Relaxed structures from a DFT study of these cases:
- off-center C on Al's site in RhAl (Pm-3m)
- interstitial C in RhAl (Pm-3m)
- off-center C on Rh's site in RhAl (Pm-3m)

They can include metastable forms and reference structures, such as a clean host or a free molecule. Learned potentials proposed many of the starting structures, and made any amorphous part.

A periodic cell (Al108CRh108), relaxed in r2SCAN:
217
Lattice="8.9369 8.9369 8.9369 -8.9369 8.9369 -8.9369 -8.9369 8.9369 8.9369" pbc="T T T"
Al -7.441 7.452 -4.473
Al -7.414 10.426 -4.459
Rh -5.961 5.962 -2.983
Rh -2.976 5.954 -2.975
Rh -8.937 8.939 -2.982
Rh -5.948 8.936 -2.975
Rh -2.97 8.935 -2.971
Rh -8.937 11.914 -2.982
Rh -5.948 11.917 -2.975
Rh -2.97 11.918 -2.971
Al -1.496 4.464 -1.485
Al -4.468 7.449 -1.488
Al -1.488 7.444 -1.483
Al -7.449 7.454 -1.493
Al -10.427 10.426 -1.492
Al -7.447 10.426 -1.492
Al -4.464 10.426 -1.485
Al -1.487 10.426 -1.483
Al -10.424 13.399 -1.493
Al -7.449 13.399 -1.493
Al -4.468 13.403 -1.488
Al -1.488 13.409 -1.483
Rh -5.967 5.965 -0.002
Rh -2.989 5.962 -0.001
Rh 0 5.954 0.002
Rh -8.937 8.94 -0.001
Rh -5.958 8.939 0
Rh -2.979 8.937 0.002
Rh 0 8.936 0.003
Rh -8.937 11.913 -0.001
Rh -5.958 11.913 0
Rh -2.979 11.916 0.002
Rh 0 11.917 0.003
Rh -14.885 14.891 -0.001
Rh -11.907 14.887 -0.002
Rh -8.937 14.887 -0.002
Rh -5.967 14.887 -0.002
Rh -2.989 14.891 -0.001
Rh 0 14.898 0.002
C 0 1.489 1.489
Al -1.523 4.478 1.489
Al -1.49 7.444 1.489
Al 1.49 7.444 1.489
Al -7.45 7.454 1.489
Al -4.473 7.451 1.489
Al -10.426 10.426 1.489
Al -7.448 10.426 1.489
Al -4.468 10.426 1.489
Al -1.489 10.426 1.489
Al 1.489 10.426 1.489
Al -13.401 13.401 1.489
Al -10.423 13.399 1.489
Al -7.45 13.399 1.489
Al -4.473 13.401 1.489
Al -1.49 13.408 1.489
Al 1.49 13.408 1.489
Al -16.351 16.375 1.489
Al -13.377 16.373 1.489
Al -10.416 16.378 1.489
Al -7.457 16.378 1.489
Al -4.497 16.373 1.489
Al -1.523 16.375 1.489
Rh 0 2.993 2.993
Rh -5.967 5.965 2.981
Rh -2.989 5.962 2.98
Rh 0 5.954 2.977
Rh -8.937 8.94 2.98
Rh -5.958 8.939 2.979
Rh -2.979 8.937 2.977
Rh 0 8.936 2.976
Rh -8.937 11.913 2.98
Rh -5.958 11.913 2.979
Rh -2.979 11.916 2.977
Rh 0 11.917 2.976
Rh -14.885 14.891 2.98
Rh -11.907 14.887 2.981
Rh -8.937 14.887 2.981
Rh -5.967 14.887 2.981
Rh -2.989 14.891 2.98
Rh 0 14.898 2.977
Rh -14.837 17.852 3
Rh -11.887 17.867 2.986
Rh -8.937 17.87 2.983
Rh -5.987 17.867 2.986
Rh -3.037 17.852 3
Rh 0 17.86 2.993
Al -1.496 4.464 4.464
Al 1.496 4.464 4.464
Al -4.468 7.449 4.467
Al -1.488 7.444 4.462
Al 1.488 7.444 4.462
Al -7.449 7.454 4.472
Al -10.427 10.426 4.471
Al -7.447 10.426 4.471
Al -4.464 10.426 4.464
Al -1.487 10.426 4.462
Al 1.487 10.426 4.462
Al 4.464 10.426 4.464
Al -10.424 13.399 4.472
Al -7.449 13.399 4.472
Al -4.468 13.403 4.467
Al -1.488 13.409 4.462
Al 1.488 13.409 4.462
Al -13.382 16.372 4.481
Al -10.418 16.378 4.475
Al -7.455 16.378 4.475
Al -4.491 16.372 4.481
Al -1.496 16.389 4.464
Al -13.377 19.363 4.479
Al -10.416 19.363 4.475
Al -7.457 19.363 4.475
Al -4.497 19.363 4.479
Al -1.523 19.363 4.478
Rh -5.961 5.962 5.962
Rh -2.976 5.954 5.954
Rh 0 5.953 5.953
Rh 2.976 5.954 5.954
Rh 5.961 5.962 5.962
Rh -8.937 8.939 5.961
Rh -5.948 8.936 5.954
Rh -2.97 8.935 5.95
Rh 0 8.934 5.951
Rh 2.97 8.935 5.95
Rh 5.948 8.936 5.954
Rh -8.937 11.914 5.961
Rh -5.948 11.917 5.954
Rh -2.97 11.918 5.95
Rh 0 11.918 5.951
Rh 2.97 11.918 5.95
Rh 5.948 11.917 5.954
Rh -8.937 14.89 5.963
Rh -5.961 14.891 5.962
Rh -2.976 14.899 5.954
Rh 0 14.899 5.953
Rh -8.937 17.871 5.965
Rh -5.967 17.872 5.965
Rh -2.989 17.873 5.962
Rh -8.937 20.855 5.965
Rh -5.967 20.855 5.965
Rh -2.989 20.854 5.962
Al -4.445 7.435 7.435
Al -1.481 7.441 7.441
Al 1.481 7.441 7.441
Al 4.445 7.435 7.435
Al -7.414 10.426 7.438
Al -4.44 10.426 7.436
Al -1.48 10.426 7.441
Al 1.48 10.426 7.441
Al 4.44 10.426 7.436
Al 7.414 10.426 7.438
Al -4.445 13.418 7.435
Al -1.481 13.412 7.441
Al 1.481 13.412 7.441
Al 4.445 13.418 7.435
Al -4.468 16.386 7.449
Al -1.488 16.391 7.444
Al -4.468 22.34 7.449
Al -7.441 7.452 7.452
Al 7.441 7.452 7.452
Al -7.441 13.401 7.452
Al -7.449 16.381 7.454
Al -7.45 19.363 7.454
Al -4.473 19.363 7.451
Al -7.449 22.346 7.454
Rh -5.9 8.915 8.915
Rh -2.95 8.93 8.93
Rh 0 8.933 8.933
Rh 2.95 8.93 8.93
Rh 5.9 8.915 8.915
Rh -8.937 11.93 8.923
Rh -5.9 11.937 8.915
Rh -2.95 11.923 8.93
Rh 0 11.92 8.933
Rh 2.95 11.923 8.93
Rh 5.9 11.937 8.915
Rh -5.948 14.899 8.936
Rh -2.97 14.902 8.935
Rh 0 14.902 8.934
Rh -5.958 17.874 8.939
Rh -2.979 17.876 8.937
Rh -5.958 20.853 8.939
Rh -2.979 20.85 8.937
Al -7.085 10.426 10.426
Al -4.385 10.426 10.426
Al -1.474 10.426 10.426
Al 1.474 10.426 10.426
Al 4.385 10.426 10.426
Al 7.085 10.426 10.426
Al -7.414 13.414 10.426
Al -4.44 13.416 10.426
Al -1.48 13.412 10.426
Al 1.48 13.412 10.426
Al 4.44 13.416 10.426
Al -4.464 16.388 10.426
Al -1.487 16.391 10.426
Al -4.468 19.363 10.426
Rh -5.9 11.937 11.937
Rh -2.95 11.923 11.923
Rh 0 11.92 11.92
Rh 2.95 11.923 11.923
Rh 5.9 11.937 11.937
Rh -5.948 14.899 11.917
Rh -2.97 14.902 11.918
Rh 0 14.902 11.918
Rh -5.958 17.874 11.913
Rh -2.979 17.876 11.916
Rh -5.958 20.853 11.913
Rh -2.979 20.85 11.916
Al -4.445 13.418 13.418
Al -1.481 13.412 13.412
Al 1.481 13.412 13.412
Al 4.445 13.418 13.418
Al -4.468 16.386 13.403
Al -1.488 16.391 13.409
Al -4.468 22.34 13.403
Rh 0 14.899 14.899
Rh 0 17.86 17.86

A periodic cell (Al108CRh107), relaxed in r2SCAN:
216
Lattice="8.9369 8.9369 8.9369 -8.9369 8.9369 -8.9369 -8.9369 8.9369 8.9369" pbc="T T T"
Al -7.531 10.324 -7.531
Rh -5.974 8.931 -5.974
Al -4.461 4.459 -4.461
Al -4.48 7.451 -4.48
Al -10.41 10.42 -4.48
Al -7.463 10.42 -4.48
Al -4.483 10.422 -4.483
Rh -2.965 2.964 -2.965
Rh -5.955 5.953 -2.976
Rh -2.982 5.964 -2.982
Rh -5.958 8.936 -2.982
Rh -2.982 8.939 -2.982
Rh -11.912 11.912 -2.983
Rh -8.937 11.915 -2.97
Rh -5.961 11.912 -2.983
Rh -2.983 11.912 -2.983
Rh -8.937 14.891 -2.978
Rh -2.978 14.889 -2.978
Rh -8.937 8.935 -2.928
Al -4.458 4.457 -1.484
Al -1.499 4.497 -1.499
Al -4.472 7.45 -1.491
Al -1.491 7.465 -1.491
Al -10.425 10.424 -1.487
Al -7.449 10.424 -1.487
Al -4.472 10.427 -1.493
Al -1.491 10.43 -1.491
Al -13.407 13.406 -1.49
Al -10.426 13.402 -1.491
Al -7.448 13.402 -1.491
Al -4.466 13.406 -1.49
Al -1.488 13.404 -1.488
Al -13.397 16.377 -1.491
Al -10.423 16.381 -1.491
Al -7.451 16.381 -1.491
Al -4.477 16.377 -1.491
Al -1.439 16.419 -1.439
C 0 1.135 0
Rh -2.974 2.982 0
Rh 0 3.24 0
Rh -2.988 5.974 0
Rh 0 6.059 0
Rh -5.957 8.936 0
Rh -2.985 8.945 0
Rh 0 8.965 0
Rh -11.915 11.913 0
Rh -8.937 11.916 0
Rh -5.959 11.913 0
Rh -2.983 11.915 0
Rh 0 11.898 0
Rh -11.913 14.888 0
Rh -8.937 14.89 0
Rh -5.961 14.888 0
Rh -2.977 14.887 0
Rh 0 14.858 0
Rh -14.806 17.821 0
Rh -3.068 17.821 0
Rh -8.937 17.87 0
Al -1.439 16.419 1.439
Al 1.439 16.419 1.439
Al -1.406 19.261 1.406
Al -4.458 4.457 1.484
Al -1.499 4.497 1.499
Al 1.499 4.497 1.499
Al -4.472 7.45 1.491
Al -1.491 7.465 1.491
Al 1.491 7.465 1.491
Al -10.425 10.424 1.487
Al -7.449 10.424 1.487
Al -4.472 10.427 1.493
Al -1.491 10.43 1.491
Al 1.491 10.43 1.491
Al -13.407 13.406 1.49
Al -10.426 13.402 1.491
Al -7.448 13.402 1.491
Al -4.466 13.406 1.49
Al -1.488 13.404 1.488
Al 1.488 13.404 1.488
Al -13.397 16.377 1.491
Al -10.423 16.381 1.491
Al -7.451 16.381 1.491
Al -4.477 16.377 1.491
Rh -8.937 8.935 2.928
Rh -2.965 2.964 2.965
Rh 0 2.982 2.974
Rh 2.965 2.964 2.965
Rh -5.955 5.953 2.976
Rh -2.982 5.964 2.982
Rh 0 5.974 2.988
Rh 2.982 5.964 2.982
Rh -5.958 8.936 2.982
Rh -2.982 8.939 2.982
Rh 0 8.945 2.985
Rh 2.982 8.939 2.982
Rh -11.912 11.912 2.983
Rh -8.937 11.915 2.97
Rh -5.961 11.912 2.983
Rh -2.983 11.912 2.983
Rh 0 11.915 2.983
Rh 2.983 11.912 2.983
Rh -11.913 14.89 2.982
Rh -8.937 14.891 2.978
Rh -5.96 14.89 2.982
Rh -2.978 14.889 2.978
Rh 0 14.887 2.977
Rh 2.978 14.889 2.978
Rh -11.919 17.873 2.979
Rh -8.937 17.873 2.979
Rh -5.955 17.873 2.979
Rh -2.963 17.868 2.963
Rh 0 17.821 3.068
Al -4.461 4.459 4.461
Al -1.484 4.457 4.458
Al 1.484 4.457 4.458
Al 4.461 4.459 4.461
Al -1.491 7.45 4.472
Al 1.491 7.45 4.472
Al -4.48 7.451 4.48
Al 4.48 7.451 4.48
Al -10.41 10.42 4.48
Al -7.463 10.42 4.48
Al -4.483 10.422 4.483
Al -1.493 10.427 4.472
Al 1.493 10.427 4.472
Al 4.483 10.422 4.483
Al -10.421 13.394 4.479
Al -7.452 13.394 4.479
Al -4.476 13.396 4.476
Al -1.49 13.406 4.466
Al 1.49 13.406 4.466
Al -10.428 16.386 4.465
Al -7.445 16.386 4.465
Al -4.457 16.388 4.457
Al -1.491 16.377 4.477
Al 1.491 16.377 4.477
Al -10.43 19.364 4.465
Al -7.444 19.364 4.465
Al -4.454 19.359 4.454
Rh -8.937 14.911 5.949
Rh -2.976 5.953 5.955
Rh 2.976 5.953 5.955
Rh -5.974 8.931 5.974
Rh -2.982 8.936 5.958
Rh 0 8.936 5.957
Rh 2.982 8.936 5.958
Rh 5.974 8.931 5.974
Rh -8.937 11.919 5.963
Rh -5.972 11.901 5.972
Rh -2.983 11.912 5.961
Rh 0 11.913 5.959
Rh 2.983 11.912 5.961
Rh -5.955 14.9 5.955
Rh -2.982 14.89 5.96
Rh 0 14.888 5.961
Rh -8.937 17.882 5.952
Rh -5.954 17.876 5.954
Rh -2.979 17.873 5.955
Rh -5.954 20.849 5.954
Rh -8.937 20.852 5.954
Rh -8.937 23.824 5.959
Rh -5.959 23.826 5.959
Al -1.487 10.424 7.449
Al 1.487 10.424 7.449
Al -7.438 13.434 7.438
Al -1.491 13.402 7.448
Al 1.491 13.402 7.448
Al -7.446 16.402 7.446
Al -4.465 16.386 7.445
Al -7.446 19.367 7.446
Al -4.465 19.364 7.444
Al -7.449 22.34 7.449
Al -7.531 10.324 7.531
Al 7.531 10.324 7.531
Al -4.48 10.42 7.463
Al 4.48 10.42 7.463
Al -4.479 13.394 7.452
Al -1.491 16.381 7.451
Al 1.491 16.381 7.451
Al -7.498 25.356 7.498
Rh -2.928 8.935 8.937
Rh 2.928 8.935 8.937
Rh -5.963 11.919 8.937
Rh -2.97 11.915 8.937
Rh 0 11.916 8.937
Rh 2.97 11.915 8.937
Rh -5.949 14.911 8.937
Rh -2.978 14.891 8.937
Rh 0 14.89 8.937
Rh 2.978 14.891 8.937
Rh -5.952 17.882 8.937
Rh -2.979 17.873 8.937
Rh 0 17.87 8.937
Rh -5.954 20.852 8.937
Rh -5.959 23.824 8.937
Al -4.48 10.42 10.41
Al -1.487 10.424 10.425
Al 1.487 10.424 10.425
Al 4.48 10.42 10.41
Al -4.479 13.394 10.421
Al -1.491 13.402 10.426
Al 1.491 13.402 10.426
Al -4.465 16.386 10.428
Al -1.491 16.381 10.423
Al 1.491 16.381 10.423
Al -4.465 19.364 10.43
Rh -2.983 11.912 11.912
Rh 0 11.913 11.915
Rh 2.983 11.912 11.912
Rh -2.982 14.89 11.913
Rh 0 14.888 11.913
Rh -2.979 17.873 11.919
Al -1.49 13.406 13.407
Al 1.49 13.406 13.407
Al -1.491 16.377 13.397
Al 1.491 16.377 13.397
Rh 0 17.821 14.806

A periodic cell (Al107CRh108, net moment 1.1 μB), relaxed in r2SCAN:
216
Lattice="8.9369 8.9369 8.9369 -8.9369 8.9369 -8.9369 -8.9369 8.9369 8.9369" pbc="T T T"
Al -7.447 7.494 -7.447
Rh -11.896 11.911 -5.959
Rh -8.895 11.859 -6
Rh -6 11.859 -6
Rh -5.944 8.908 -5.944
Al -4.468 4.468 -4.468
Al -4.482 7.452 -4.482
Al -7.447 10.371 -4.476
Al -4.479 10.409 -4.479
Rh -2.974 2.977 -2.974
Rh -2.979 5.957 -2.979
Rh -5.958 8.93 -2.965
Rh -2.982 8.935 -2.982
Rh -11.911 11.914 -2.984
Rh -8.936 11.911 -2.999
Rh -5.959 11.911 -2.999
Rh -2.984 11.914 -2.984
Al -4.463 4.466 -1.487
Al -1.479 4.464 -1.479
Al -4.468 7.444 -1.489
Al -1.496 7.456 -1.496
Al -10.423 10.426 -1.493
Al -7.447 10.425 -1.493
Al -4.472 10.426 -1.493
Al -1.494 10.43 -1.494
Al -13.405 13.405 -1.49
Al -10.424 13.403 -1.495
Al -7.447 13.4 -1.497
Al -4.471 13.403 -1.495
Al -1.49 13.405 -1.49
Al -13.418 16.389 -1.476
Al -10.426 16.381 -1.49
Al -4.469 16.381 -1.49
Al -1.476 16.389 -1.476
Rh 0.042 2.922 0.042
Rh -2.959 2.975 0.001
Rh -5.956 5.954 0.002
Rh -2.976 5.958 0
Rh -0.007 5.979 -0.007
Rh -8.937 8.935 0.003
Rh -5.958 8.935 0.003
Rh -2.982 8.939 -0.001
Rh -0.004 8.95 -0.004
Rh -11.912 11.915 -0.002
Rh -8.935 11.914 -0.005
Rh -5.96 11.914 -0.005
Rh -2.983 11.915 -0.002
Rh -0.002 11.915 -0.002
Rh -11.915 14.892 -0.001
Rh -8.935 14.891 -0.002
Rh -5.96 14.891 -0.002
Rh -2.98 14.892 -0.001
Rh 0.003 14.88 0.003
Rh -14.881 17.845 -0.014
Rh -0.014 17.845 -0.014
Rh -11.902 17.867 0
Rh -8.934 17.872 0
Rh -5.961 17.872 0
Rh -2.993 17.867 0
C 1.489 2.635 1.489
Al -4.461 4.463 1.489
Al -1.488 4.475 1.489
Al 1.489 4.669 1.489
Al -4.469 7.446 1.489
Al -1.494 7.46 1.489
Al 1.489 7.489 1.489
Al -10.423 10.427 1.489
Al -7.447 10.426 1.489
Al -4.471 10.427 1.489
Al -1.493 10.431 1.489
Al 1.489 10.435 1.489
Al -13.404 13.404 1.489
Al -10.425 13.404 1.489
Al -7.447 13.402 1.489
Al -4.47 13.404 1.489
Al -1.49 13.404 1.489
Al 1.489 13.404 1.489
Al -13.413 16.381 1.489
Al -10.423 16.378 1.489
Al -7.447 16.381 1.489
Al -4.472 16.378 1.489
Al -1.482 16.381 1.489
Al -13.413 19.308 1.489
Al -1.482 19.308 1.489
Rh -5.956 5.954 2.977
Rh -2.976 5.958 2.979
Rh -0.007 5.979 2.986
Rh 2.986 5.979 2.986
Rh -8.937 8.935 2.976
Rh -5.958 8.935 2.976
Rh -2.982 8.939 2.98
Rh -0.004 8.95 2.983
Rh 2.983 8.95 2.983
Rh -11.912 11.915 2.981
Rh -8.935 11.914 2.984
Rh -5.96 11.914 2.984
Rh -2.983 11.915 2.981
Rh -0.002 11.915 2.981
Rh 2.981 11.915 2.981
Rh -11.915 14.892 2.98
Rh -8.935 14.891 2.981
Rh -5.96 14.891 2.981
Rh -2.98 14.892 2.98
Rh 0.003 14.88 2.976
Rh 2.976 14.88 2.976
Rh -0.014 17.845 2.993
Rh -11.902 17.867 2.978
Rh -8.934 17.872 2.979
Rh -5.961 17.872 2.979
Rh -2.993 17.867 2.978
Rh -11.936 20.848 2.978
Al -4.463 4.466 4.466
Al -1.479 4.464 4.458
Al 1.489 4.475 4.467
Al 4.458 4.464 4.458
Al -4.468 7.444 4.468
Al -1.496 7.456 4.475
Al 1.489 7.46 4.473
Al 4.475 7.456 4.475
Al -10.423 10.426 4.472
Al -7.447 10.425 4.472
Al -4.472 10.426 4.472
Al -1.494 10.43 4.473
Al 1.489 10.431 4.472
Al 4.473 10.43 4.473
Al -10.424 13.403 4.474
Al -7.447 13.4 4.476
Al -4.471 13.403 4.474
Al -1.49 13.405 4.469
Al 1.489 13.404 4.469
Al -10.426 16.381 4.469
Al -7.447 16.383 4.468
Al -4.469 16.381 4.469
Al -1.476 16.389 4.455
Al 1.489 16.381 4.461
Al -1.479 19.346 4.458
Al -10.43 19.363 4.465
Al -7.447 19.364 4.465
Al -4.465 19.363 4.465
Rh -5.958 8.93 5.944
Rh -2.979 5.957 5.958
Rh 0 5.958 5.955
Rh 2.979 5.958 5.955
Rh 5.958 5.957 5.958
Rh -2.982 8.935 5.961
Rh -0.001 8.939 5.961
Rh 2.98 8.939 5.961
Rh 5.961 8.935 5.961
Rh -8.936 11.911 5.978
Rh -5.959 11.911 5.978
Rh -2.984 11.914 5.963
Rh -0.002 11.915 5.962
Rh 2.981 11.915 5.962
Rh -8.937 14.895 5.961
Rh -5.958 14.895 5.961
Rh -2.979 14.893 5.958
Rh -0.001 14.892 5.959
Rh 2.98 14.892 5.959
Rh -8.938 17.876 5.955
Rh -5.957 17.876 5.955
Rh -2.976 17.872 5.955
Rh 0 17.867 5.972
Rh -8.939 20.852 5.954
Rh -5.956 20.852 5.954
Rh -8.938 23.829 5.957
Rh -5.957 23.829 5.957
Al 1.489 7.446 7.448
Al -7.447 13.412 7.449
Al 1.489 13.404 7.449
Al -7.447 16.397 7.443
Al -4.462 16.393 7.441
Al -1.49 16.381 7.448
Al -7.447 19.368 7.444
Al -4.464 19.367 7.443
Al -7.447 22.341 7.447
Al -7.447 10.371 7.455
Al -4.479 10.409 7.458
Al -1.493 10.426 7.451
Al 1.489 10.427 7.45
Al 4.472 10.426 7.451
Al 7.458 10.409 7.458
Al -4.479 13.401 7.458
Al -1.495 13.403 7.45
Al 1.489 16.378 7.451
Al -7.447 25.318 7.455
Rh -2.999 11.911 8.938
Rh -0.005 11.914 8.939
Rh 2.984 11.914 8.939
Rh -5.951 14.916 8.93
Rh -2.982 14.895 8.937
Rh -0.002 14.891 8.938
Rh -5.954 17.887 8.933
Rh -2.976 17.876 8.936
Rh -5.956 20.852 8.935
Rh -5.961 23.817 8.939
Rh -6 11.859 8.979
Al -1.493 10.425 10.426
Al 1.489 10.426 10.426
Al 4.472 10.425 10.426
Al -4.47 13.412 10.426
Al -1.497 13.4 10.426
Al 1.489 13.402 10.426
Al -4.464 16.397 10.426
Al -1.489 16.383 10.426
Al 1.489 16.381 10.426
Al -4.465 19.368 10.426
Rh -0.005 11.914 11.914
Rh 2.984 11.914 11.914
Rh -2.982 14.895 11.916
Rh -0.002 14.891 11.914
Rh -2.976 17.876 11.917
Al -1.495 13.403 13.403
Al 1.489 13.404 13.404
Al -1.49 16.381 13.405
Al 1.489 16.378 13.402
Rh 0 17.867 14.88
